Relaxed structures from a DFT study of an O vacancy near the interface of amorphous Al2O3 on amorphous In3GaZn2O8

They can include metastable forms and reference structures, such as a clean host or a free molecule. Learned potentials proposed many of the starting structures, and made any amorphous part.

A periodic cell (Al52Ga10In30O157Zn20, charge +2), relaxed in r2SCAN:
269
Lattice="11 0 0 0 11 0 0 0 26.1985" pbc="T T T"
O 7.497 9.376 0.249
O 0.371 10.151 0.226
O 5.412 7.116 0.296
In 8.28 3.358 0.535
In 2.629 3.779 0.648
Zn 3.491 0.416 0.82
O 9.318 5.098 0.912
Ga 5.784 5.329 0.955
Zn 6.73 10.942 0.995
In 3.48 7.54 1.056
O 1.352 7.683 1.054
O 6.062 3.187 1.183
In 9.338 9.075 1.175
O 3.92 5.237 1.39
In 0.159 5.991 1.437
Zn 0.068 2.479 1.64
O 3.255 9.73 1.752
O 9.223 2.165 1.871
O 3.308 2.091 1.95
Zn 1.334 9.765 1.986
O 1.076 4.025 2.24
O 9.489 7.418 2.405
O 5.741 0.104 2.581
O 0.865 0.837 2.558
Zn 8.505 5.674 2.65
O 6.582 5.759 2.626
O 8.789 10.495 2.603
In 5.353 2.161 2.839
O 3.936 7.31 3.102
Zn 4.16 5.234 3.399
Ga 10.299 0.129 3.472
Ga 2.331 1.57 3.51
O 0.616 6.532 3.594
O 0.215 9.462 3.603
In 4.276 9.486 3.609
Zn 8.878 2.727 3.679
O 7.162 1.948 3.986
O 9.474 4.524 3.998
Ga 10.211 7.713 4.14
O 4.773 3.594 4.199
O 6.166 8.906 4.179
O 3.471 0.369 4.33
In 0.686 4.469 4.32
Zn 2.348 7.143 4.299
In 7.251 10.691 4.271
In 6.475 6.89 4.577
O 10.061 1.465 4.657
O 2.695 5.31 4.804
O 1.764 2.63 4.894
O 8.574 7.144 5.03
O 2.95 8.73 5.233
Zn 1.181 9.518 5.371
In 6.311 2.884 5.675
O 6.892 5.005 5.666
O 8.823 10.156 5.65
O 10.876 8.106 5.894
O 6.293 0.484 6.029
Zn 4.268 0.511 6.094
In 8.99 4.989 6.082
In 3.13 3.959 6.244
O 5.159 6.924 6.24
O 0.14 4.878 6.294
In 9.207 1.018 6.546
Zn 1.187 1.625 6.54
O 4.486 2.402 6.596
O 8.14 2.939 6.755
In 8.902 8.402 6.9
O 1.125 10.684 6.864
Zn 0.411 6.587 7.087
In 3.904 8.241 7.146
Zn 5.888 5.501 7.312
O 10.619 2.077 7.509
O 4.283 10.289 7.635
O 9.388 6.415 7.674
O 2.123 2.867 7.757
O 1.805 7.767 7.88
O 7.161 8.723 8.014
In 6.435 10.746 8.034
O 4.181 4.741 8.062
Ga 0.935 9.475 8.218
O 8.367 0.549 8.435
In 3.998 2.542 8.7
O 10.183 9.12 8.782
O 5.949 1.714 8.909
In 7.783 2.777 8.868
O 6.832 4.827 8.905
In 0.367 3.033 9.136
Zn 8.636 5.6 9.271
O 4.384 8.011 9.257
O 9.428 3.855 9.753
Zn 2.271 7.499 9.837
O 1.805 9.65 9.845
In 6.563 8.155 9.949
In 3.941 10.103 9.873
O 3.248 1.079 9.998
In 4.806 5.216 10.042
O 6.067 10.207 10.22
In 9.235 0.086 10.252
Ga 10.157 8.043 10.345
O 10.838 1.343 10.394
O 1.8 3.752 10.423
O 8.504 7.19 10.437
Zn 1.482 0.434 10.657
O 4.614 3.257 10.709
O 0.528 6.902 10.651
Zn 5.935 1.652 10.92
O 7.931 1.691 10.913
O 3.192 6.298 11.069
O 6.02 6.462 11.174
O 9.847 9.501 11.536
Ga 2.983 2.748 11.557
In 9.222 2.965 11.891
In 1.407 5.309 11.887
O 3.729 9.505 11.996
Zn 7.872 6.369 12.166
O 2.091 1.287 12.312
In 4.487 7.451 12.301
O 10.794 4.049 12.512
O 5.287 1.209 12.674
O 7.969 4.536 12.706
O 6.253 8.554 12.663
Zn 5.527 10.328 12.721
O 2.875 4.066 12.847
O 9.995 1.386 13.302
Ga 9.917 8.934 13.309
O 8.699 7.535 13.531
Ga 0.82 1.425 13.585
In 2.45 9.441 13.622
O 0.613 8.348 13.754
O 3.389 7.52 14.004
O 0.941 5.629 14.109
Ga 5.868 1.978 14.205
Al 10.961 4.207 14.242
O 5.616 3.833 14.272
Al 7.405 4.166 14.319
Zn 3.79 4.44 14.38
O 7.673 2.389 14.505
O 1.298 10.919 14.541
In 7.13 8.519 14.567
O 6.341 10.461 14.652
O 0.929 2.837 14.752
O 9.377 9.898 14.827
Al 0.746 7.08 14.99
In 9.143 1.055 15.219
O 9.539 4.411 15.319
O 7.284 5.617 15.426
O 3.077 9.383 15.727
Al 3.63 7.623 15.835
O 5.226 1.538 15.942
O 4.028 5.755 15.887
O 10.206 7.235 15.903
O 5.617 7.659 15.93
Al 8.951 5.978 16.049
Al 1.806 10.513 16.216
Al 6.137 0.041 16.277
O 3 3.511 16.277
O 1.922 6.908 16.265
Al 9.747 8.942 16.311
Al 5.733 5.832 16.404
Al 1.236 2.622 16.505
O 8.069 8.407 16.63
O 10.402 2.017 16.724
Al 2.373 5.192 16.681
O 7.811 0.364 16.809
O 2.072 1.117 16.849
Al 4.522 2.851 16.939
O 0.283 9.71 16.906
O 0.672 4.315 17.037
Al 9.767 3.617 17.244
O 5.69 4.169 17.247
O 5.503 9.841 17.407
Al 6.515 8.25 17.48
O 8.882 5.205 17.669
O 8.016 2.9 17.765
O 3.863 7.726 17.872
O 6.574 6.394 17.983
Al 7.224 4.446 18.12
O 2.58 10.257 18.231
Al 7.889 1.255 18.323
Al 4.059 9.39 18.288
O 4.176 2.025 18.449
O 2.56 5.29 18.444
Al 0.818 9.615 18.626
Al 2.518 1.127 18.659
O 1.426 2.568 18.77
Al 2.688 6.951 18.939
Al 1.096 4.369 19.025
O 10.193 3.505 19.107
O 6.441 0.662 19.223
O 1.323 8.022 19.178
O 6.787 8.542 19.246
O 10.122 9.108 19.232
O 9.289 0.912 19.363
O 0.062 5.775 19.429
O 0.761 0.212 19.502
Al 10.856 1.872 19.454
Al 7.18 6.813 19.688
Al 9.419 5.064 19.79
O 7.447 4.73 19.883
Al 10.636 7.455 19.864
Al 5.012 1.596 19.956
O 8.899 6.821 19.992
O 4.479 9.377 20.111
Al 6.329 10.003 20.233
Al 9.439 10.368 20.224
O 3.263 0.933 20.411
O 3.394 6.779 20.566
O 1.879 4.279 20.9
O 5.928 6.418 20.925
O 5.845 2.86 21.024
O 7.915 10.243 21.033
O 0.419 1.907 21.242
Al 0.956 0.199 21.338
Al 4.779 7.766 21.284
O 5.444 0.361 21.426
Al 6.177 4.685 21.37
Al 3.739 10.512 21.373
O 9.812 4.641 21.523
O 0.075 7.457 21.588
O 2.077 9.825 21.595
Al 2.916 5.489 21.673
O 10.415 10.435 21.676
O 6.081 8.823 21.946
Al 1.322 3.112 22.08
Al 6.471 1.644 22.221
O 4.385 4.679 22.377
Al 1.612 8.079 22.371
Al 10.973 5.784 22.468
O 8.199 2.078 22.644
O 3.589 8.131 22.645
Al 7.5 9.548 22.586
Al 8.856 3.74 22.673
O 7.312 4.682 22.789
O 1.763 6.251 22.781
O 2.735 2.425 23.022
O 0.442 3.994 23.301
O 8.952 9.026 23.396
Al 10.486 10.075 23.376
O 7.038 0.047 23.536
O 0.947 0.39 23.5
Al 4.171 3.353 23.528
O 3.834 10.75 23.499
O 5.477 2.079 23.685
O 9.708 6.115 23.72
O 0.657 8.762 23.836
Al 2.537 0.918 23.936
Al 3.843 8.949 24.13
Al 8.334 1.161 24.213
Al 5.446 0.083 24.37
Al 7.868 5.348 24.396
Al 9.285 7.633 24.39
O 9.107 3.855 24.51
O 9.764 0.258 24.574
O 5.456 9.27 24.735
O 7.608 7.1 24.774
Al 10.912 3.942 24.972
O 4.128 3.438 25.295
Al 0.391 0.689 25.411
O 2.769 8.526 25.383
O 2.232 0.969 25.631
O 7.447 1.804 25.566
O 6.742 4.624 25.598
Al 5.729 2.595 25.688
Al 6.503 8.164 25.663
Al 0.948 8.536 25.651
O 0.005 2.372 25.823
O 10.2 7.916 25.834
O 1.055 4.911 25.913
O 5.174 0.788 25.97

A periodic cell (Al52Ga10In30O157Zn20, charge +2), relaxed in r2SCAN:
269
Lattice="11 0 0 0 11 0 0 0 26.1985" pbc="T T T"
O 7.382 9.339 0.25
O 0.409 10.224 0.215
O 5.339 7.036 0.315
In 8.158 3.363 0.485
In 2.581 3.632 0.633
O 9.623 4.918 0.619
Zn 3.437 0.367 0.838
Zn 6.822 0.054 0.95
Ga 5.695 5.255 0.961
O 5.962 3.108 1.105
In 3.427 7.539 1.063
O 1.298 7.75 1.089
In 9.233 8.995 1.154
O 3.845 5.154 1.428
In 0.278 5.957 1.473
Zn 10.934 2.463 1.729
O 3.211 9.702 1.78
O 9.061 2.213 1.882
O 3.298 2.026 2.013
Zn 1.274 9.763 1.989
O 1.059 3.948 2.294
O 9.495 7.309 2.345
O 5.759 0.085 2.533
O 0.8 0.803 2.607
Zn 8.558 5.594 2.55
O 6.651 5.673 2.563
O 8.766 10.459 2.559
In 5.324 2.135 2.832
O 3.929 7.262 3.103
Zn 4.038 5.15 3.386
Ga 10.244 0.063 3.512
Ga 2.292 1.515 3.531
O 0.616 6.494 3.606
O 0.157 9.4 3.608
In 4.267 9.452 3.597
Zn 8.802 2.719 3.7
O 9.461 4.509 3.948
O 7.105 1.917 4.006
Ga 10.191 7.66 4.115
O 6.157 8.853 4.136
O 4.74 3.565 4.221
In 7.207 10.658 4.234
O 3.449 0.314 4.342
In 0.662 4.411 4.34
Zn 2.348 7.109 4.311
In 6.443 6.822 4.5
O 10.005 1.455 4.638
O 2.648 5.275 4.838
O 1.75 2.578 4.925
O 8.548 7.117 4.99
O 2.942 8.694 5.233
Zn 1.161 9.46 5.353
O 6.867 4.969 5.639
O 8.82 10.135 5.586
In 6.277 2.851 5.686
O 10.848 8.058 5.885
O 6.274 0.421 6.024
In 8.95 4.988 6.046
Zn 4.248 0.455 6.092
In 3.131 3.898 6.231
O 5.164 6.903 6.21
O 0.077 4.829 6.296
In 9.17 0.993 6.522
Zn 1.181 1.566 6.556
O 4.47 2.34 6.611
O 8.121 2.916 6.743
O 1.133 10.63 6.842
In 8.871 8.381 6.856
Zn 0.377 6.546 7.079
In 3.896 8.198 7.132
Zn 5.873 5.484 7.291
O 10.606 1.98 7.528
O 4.261 10.247 7.644
O 9.349 6.402 7.651
O 2.104 2.837 7.757
O 1.786 7.721 7.864
O 4.171 4.709 8.048
O 7.151 8.703 8.003
In 6.409 10.717 8.035
Ga 0.92 9.431 8.195
O 8.341 0.516 8.41
In 3.979 2.519 8.704
O 10.164 9.101 8.76
O 5.932 1.685 8.909
In 7.765 2.747 8.85
O 6.811 4.807 8.89
In 0.352 3.001 9.118
Zn 8.621 5.569 9.245
O 4.374 7.966 9.244
O 9.413 3.824 9.722
Zn 2.253 7.466 9.817
O 1.79 9.619 9.823
In 6.548 8.119 9.931
In 3.919 10.072 9.86
O 3.235 1.058 10.007
In 4.798 5.198 10.029
In 9.236 0.049 10.209
O 6.043 10.167 10.226
Ga 10.138 8.006 10.309
O 10.824 1.322 10.401
O 1.796 3.694 10.414
O 8.485 7.154 10.418
Zn 1.462 0.398 10.641
O 0.507 6.86 10.607
O 4.61 3.239 10.701
Zn 5.933 1.667 10.924
O 7.922 1.651 10.892
O 3.178 6.276 11.058
O 5.998 6.444 11.181
Ga 2.983 2.688 11.549
O 9.833 9.463 11.502
In 1.408 5.268 11.846
In 9.213 2.928 11.858
O 3.709 9.498 11.985
Zn 7.862 6.325 12.144
O 2.091 1.215 12.314
In 4.456 7.446 12.292
O 10.76 4.052 12.46
O 6.23 8.551 12.647
Zn 5.537 10.327 12.641
O 5.267 1.199 12.672
O 7.945 4.491 12.674
O 2.882 4.025 12.822
O 9.991 1.354 13.266
Ga 9.924 8.89 13.267
O 8.692 7.503 13.506
Ga 0.803 1.397 13.561
In 2.464 9.501 13.643
O 0.637 8.373 13.722
O 0.939 5.634 14.025
O 3.381 7.561 14.006
Ga 5.874 1.929 14.219
Al 10.941 4.226 14.184
O 5.619 3.783 14.269
Al 7.402 4.136 14.298
Zn 3.802 4.37 14.361
O 7.678 2.359 14.494
In 7.125 8.528 14.519
O 0.96 2.866 14.65
O 6.402 10.503 14.632
O 1.296 10.949 14.607
O 9.396 9.868 14.786
Al 0.795 7.075 14.927
In 9.135 1.005 15.174
O 9.519 4.432 15.265
O 7.258 5.593 15.392
O 10.259 7.215 15.843
Al 3.637 7.636 15.829
O 3.073 9.402 15.754
O 4.043 5.743 15.853
O 5.619 7.651 15.899
O 5.245 1.522 15.985
Al 8.922 6.034 15.998
O 1.944 6.893 16.223
Al 6.188 0.04 16.278
O 3.021 3.486 16.277
Al 9.784 8.907 16.251
Al 1.796 10.519 16.29
Al 1.227 2.624 16.379
Al 5.735 5.822 16.388
O 8.115 8.289 16.538
O 10.397 2.055 16.59
Al 2.445 5.202 16.657
O 7.871 0.322 16.82
O 1.996 1.149 16.925
O 0.704 4.323 16.923
Al 4.516 2.808 17
O 0.253 9.692 16.964
Al 9.666 3.598 17.124
O 5.652 4.166 17.28
O 5.528 9.815 17.339
Al 6.554 8.242 17.415
O 8.863 5.216 17.6
O 7.989 2.897 17.671
O 3.856 7.725 17.871
O 6.59 6.402 17.962
Al 7.217 4.454 18.097
Al 4.081 9.41 18.247
O 2.564 10.245 18.231
Al 7.931 1.27 18.312
O 2.514 5.304 18.449
O 4.132 1.955 18.518
Al 2.457 1.143 18.729
Al 0.951 4.41 18.74
Al 0.822 9.606 18.685
O 1.474 2.689 18.919
O 10.173 3.522 18.973
Al 2.72 6.951 18.992
O 6.96 8.602 19.12
O 6.465 0.693 19.177
O 1.314 7.979 19.197
O 9.354 1.003 19.353
O 10.196 9.128 19.441
O 0.789 0.301 19.472
Al 10.894 1.984 19.544
O 0.034 5.722 19.458
Al 7.249 6.889 19.652
Al 9.378 5.001 19.803
O 7.487 4.66 19.851
Al 10.678 7.409 19.937
Al 5.008 1.534 20.007
O 4.609 9.44 19.991
O 8.941 6.782 20.061
Al 6.458 10.036 20.165
Al 9.546 10.507 20.3
O 3.134 0.828 20.571
O 3.44 6.886 20.617
O 5.938 6.394 20.772
O 5.772 2.875 21.032
O 7.995 10.477 21.043
Al 4.952 7.882 21.083
Al 1.194 0.335 21.266
O 0.555 2.05 21.299
Al 6.188 4.697 21.326
O 5.476 0.358 21.415
O 9.734 4.441 21.511
O 6.462 8.706 21.619
O 2.018 9.774 21.619
Al 3.799 10.38 21.59
O 1.595 4.839 21.687
O 0.24 7.201 21.678
O 10.568 10.651 21.706
Al 3.025 5.809 21.948
Al 6.366 1.678 22.285
Al 1.258 3.238 22.369
Al 10.879 5.529 22.428
Al 1.429 8.268 22.417
O 4.15 8.767 22.401
O 4.432 4.824 22.451
Al 7.577 9.611 22.515
O 8.105 1.983 22.723
Al 8.761 3.64 22.748
O 7.286 4.701 22.76
O 2.727 2.603 23.145
O 2.579 7.036 23.183
O 9.029 9.114 23.312
Al 10.519 10.277 23.404
O 3.813 0.019 23.457
Al 4.211 3.486 23.585
O 0.222 4.006 23.551
O 6.891 10.906 23.63
O 0.967 0.513 23.69
O 5.562 2.327 23.729
O 9.663 6.127 23.658
O 0.563 8.87 23.856
Al 3.717 8.246 24.004
Al 2.572 1.079 24.065
Al 8.187 1.046 24.282
Al 9.3 7.692 24.299
Al 7.85 5.392 24.372
Al 5.264 10.672 24.404
O 8.929 3.84 24.544
O 9.708 0.319 24.628
O 7.613 7.158 24.709
O 5.266 8.929 24.684
O 4.124 3.453 25.349
Al 10.686 4.102 25.283
O 2.719 8.525 25.386
Al 0.364 0.806 25.475
Al 5.601 2.389 25.642
O 7.36 1.633 25.699
O 6.811 4.773 25.7
Al 6.449 8.072 25.676
Al 0.909 8.611 25.664
O 2.211 1.246 25.77
O 10.162 7.972 25.791
O 5.06 0.624 25.884
O 10.876 2.433 25.95
O 1.159 4.937 25.953

A periodic cell (Al52Ga10In30O157Zn20, charge +1, net moment 1 μB), relaxed in r2SCAN:
269
Lattice="11 0 0 0 11 0 0 0 26.1985" pbc="T T T"
O 7.581 9.44 0.194
O 5.46 7.184 0.326
O 0.304 10.109 0.282
In 8.23 3.402 0.511
In 2.64 3.82 0.646
Zn 3.486 0.398 0.796
O 9.369 5.069 0.939
Ga 5.805 5.381 0.942
O 6.038 3.181 1.141
In 3.508 7.559 1.065
O 1.367 7.704 1.071
In 9.388 9.024 1.145
Zn 7.161 0.07 1.172
O 3.937 5.283 1.364
In 0.182 6.005 1.449
Zn 0.012 2.569 1.698
O 9.164 2.164 1.837
O 3.24 9.734 1.756
O 3.278 2.094 1.896
Zn 1.333 9.7 2.028
O 1.092 4.065 2.251
O 9.496 7.409 2.407
O 5.806 0.107 2.507
O 0.838 0.865 2.524
O 8.764 10.522 2.517
O 6.595 5.755 2.623
Zn 8.516 5.665 2.65
In 5.33 2.134 2.808
O 3.956 7.32 3.116
Ga 10.276 0.156 3.425
Zn 4.177 5.246 3.391
Ga 2.317 1.587 3.479
O 0.624 6.561 3.614
O 0.165 9.483 3.603
In 4.29 9.51 3.595
Zn 8.847 2.747 3.665
O 7.146 1.95 3.975
O 9.48 4.525 4.005
O 4.771 3.59 4.154
Ga 10.202 7.717 4.155
O 6.167 8.921 4.186
O 3.532 0.43 4.275
In 0.69 4.493 4.335
Zn 2.368 7.162 4.317
In 7.227 10.709 4.298
O 10.028 1.474 4.625
In 6.463 6.899 4.572
O 2.704 5.323 4.801
O 1.754 2.634 4.88
O 8.568 7.151 5.031
O 2.944 8.778 5.222
Zn 1.157 9.532 5.37
O 8.811 10.164 5.64
In 6.293 2.908 5.652
O 6.878 5.021 5.665
O 10.865 8.123 5.908
O 6.279 0.508 6.041
Zn 4.254 0.536 6.084
In 8.981 4.994 6.088
O 5.151 6.95 6.248
In 3.113 3.986 6.26
O 0.141 4.89 6.311
In 9.196 1.033 6.529
Zn 1.186 1.633 6.528
O 4.473 2.429 6.588
O 8.129 2.954 6.742
In 8.886 8.414 6.904
O 1.12 10.697 6.867
Zn 0.402 6.603 7.099
In 3.897 8.272 7.148
Zn 5.877 5.521 7.315
O 10.614 2.084 7.494
O 4.266 10.323 7.642
O 9.379 6.43 7.677
O 2.115 2.872 7.758
O 1.8 7.784 7.887
O 7.153 8.747 8.031
In 6.422 10.765 8.042
O 4.172 4.754 8.072
Ga 0.927 9.489 8.223
O 8.36 0.568 8.424
In 3.995 2.554 8.697
O 10.174 9.141 8.799
O 5.941 1.728 8.912
In 7.78 2.786 8.858
O 6.827 4.836 8.904
In 0.361 3.047 9.12
Zn 8.627 5.613 9.271
O 4.373 8.04 9.272
O 9.428 3.868 9.748
Zn 2.282 7.503 9.837
O 1.793 9.672 9.853
In 3.926 10.128 9.879
O 3.226 1.109 10.012
In 4.818 5.218 10.046
In 6.56 8.175 9.967
In 9.227 0.079 10.238
O 6.053 10.231 10.245
O 10.811 1.371 10.403
O 1.792 3.749 10.424
O 8.508 7.198 10.448
Ga 10.164 8.049 10.354
Zn 1.45 0.448 10.659
O 4.618 3.263 10.715
O 0.54 6.911 10.661
Zn 5.943 1.675 10.926
O 7.931 1.695 10.913
O 3.198 6.295 11.074
O 6.028 6.463 11.184
Ga 2.981 2.73 11.543
O 9.858 9.505 11.55
In 9.247 2.96 11.87
In 1.416 5.303 11.885
O 3.731 9.507 11.998
Zn 7.88 6.357 12.164
O 2.081 1.276 12.318
In 4.491 7.456 12.296
O 10.797 4.061 12.525
O 5.281 1.215 12.678
O 7.977 4.523 12.706
O 6.262 8.562 12.655
Zn 5.539 10.337 12.689
O 2.869 4.042 12.846
O 10 1.393 13.315
Ga 9.922 8.924 13.314
O 8.703 7.522 13.543
Ga 0.824 1.42 13.599
In 2.45 9.436 13.615
O 0.618 8.335 13.761
O 3.393 7.514 14
O 0.969 5.613 14.137
Ga 5.866 1.972 14.212
O 5.616 3.827 14.274
Al 7.406 4.155 14.314
Al 10.974 4.2 14.255
Zn 3.788 4.431 14.371
O 7.67 2.382 14.522
O 1.296 10.906 14.542
In 7.133 8.524 14.559
O 6.345 10.464 14.647
O 0.934 2.826 14.77
O 9.382 9.891 14.833
Al 0.757 7.073 14.998
In 9.148 1.051 15.222
O 9.546 4.407 15.326
O 7.285 5.602 15.427
O 3.092 9.379 15.719
Al 3.639 7.619 15.827
O 4.028 5.748 15.879
O 10.216 7.227 15.909
O 5.623 7.649 15.921
O 5.225 1.532 15.952
Al 8.95 5.98 16.043
Al 1.818 10.502 16.211
Al 6.139 0.035 16.273
O 3.002 3.505 16.287
O 1.933 6.914 16.274
Al 9.757 8.933 16.316
Al 5.732 5.821 16.397
Al 1.246 2.616 16.53
O 8.077 8.389 16.624
O 10.405 2.013 16.737
Al 2.372 5.189 16.675
O 7.814 0.356 16.804
O 2.084 1.103 16.845
O 0.299 9.698 16.898
Al 4.518 2.841 16.951
O 0.673 4.324 17.029
Al 9.77 3.624 17.231
O 5.684 4.162 17.252
O 5.514 9.829 17.398
Al 6.522 8.238 17.472
O 8.88 5.208 17.665
O 8.014 2.899 17.754
O 3.88 7.716 17.871
O 6.573 6.387 17.978
Al 7.224 4.444 18.114
O 2.598 10.24 18.227
Al 7.886 1.255 18.312
Al 4.077 9.379 18.289
O 2.563 5.285 18.44
O 4.17 2.012 18.462
Al 0.834 9.607 18.619
Al 2.509 1.108 18.663
O 1.431 2.572 18.728
Al 2.696 6.946 18.932
Al 1.097 4.367 19.022
O 10.193 3.506 19.09
O 6.441 0.657 19.211
O 1.322 8.005 19.159
O 6.799 8.537 19.236
O 10.124 9.099 19.197
O 9.291 0.904 19.333
Al 10.855 1.868 19.42
O 0.063 5.769 19.431
O 0.783 0.221 19.462
Al 7.185 6.807 19.681
Al 9.419 5.057 19.785
O 7.451 4.726 19.877
Al 10.638 7.451 19.853
Al 5.014 1.583 19.965
O 8.902 6.817 19.986
O 4.501 9.37 20.108
Al 6.336 9.997 20.23
Al 9.438 10.36 20.189
O 3.251 0.92 20.427
O 3.401 6.774 20.56
O 1.877 4.269 20.898
O 5.937 6.411 20.92
O 5.861 2.853 21.02
O 7.922 10.248 21.018
O 0.41 1.925 21.18
Al 0.982 0.204 21.323
Al 4.793 7.758 21.285
O 5.454 0.358 21.418
Al 6.185 4.679 21.371
Al 3.735 10.488 21.376
O 9.81 4.633 21.517
O 2.082 9.754 21.498
O 0.068 7.456 21.581
O 10.427 10.417 21.612
Al 2.917 5.481 21.664
O 6.108 8.815 21.937
Al 1.306 3.096 22.076
Al 6.485 1.638 22.224
Al 1.621 8.083 22.335
O 4.393 4.677 22.362
Al 10.968 5.781 22.452
O 3.608 8.114 22.643
Al 7.525 9.552 22.577
O 8.212 2.077 22.665
Al 8.869 3.74 22.692
O 7.321 4.686 22.792
O 1.758 6.249 22.764
O 2.732 2.439 23.033
O 1.005 0.391 23.238
O 0.422 3.981 23.302
Al 10.555 10.127 23.324
O 9 9.085 23.388
O 7.049 0.046 23.529
Al 4.178 3.353 23.52
O 3.829 10.733 23.451
O 5.494 2.092 23.672
O 9.678 6.129 23.682
O 0.697 8.8 23.823
Al 2.509 0.894 23.889
Al 3.847 8.94 24.124
Al 8.349 1.145 24.227
Al 5.444 0.066 24.363
Al 7.891 5.406 24.376
Al 9.307 7.668 24.353
O 9.855 0.319 24.548
O 9.113 3.864 24.528
O 7.621 7.169 24.736
O 5.458 9.275 24.72
Al 10.918 3.949 24.99
O 4.129 3.455 25.281
O 2.781 8.508 25.382
Al 0.345 0.692 25.587
O 2.151 0.825 25.571
O 7.443 1.741 25.604
O 6.807 4.729 25.628
Al 0.967 8.52 25.64
Al 5.662 2.51 25.698
Al 6.54 8.231 25.672
O 10.248 7.854 25.795
O 5.059 0.803 25.897
O 0.032 2.398 25.88
O 1.067 4.939 25.9
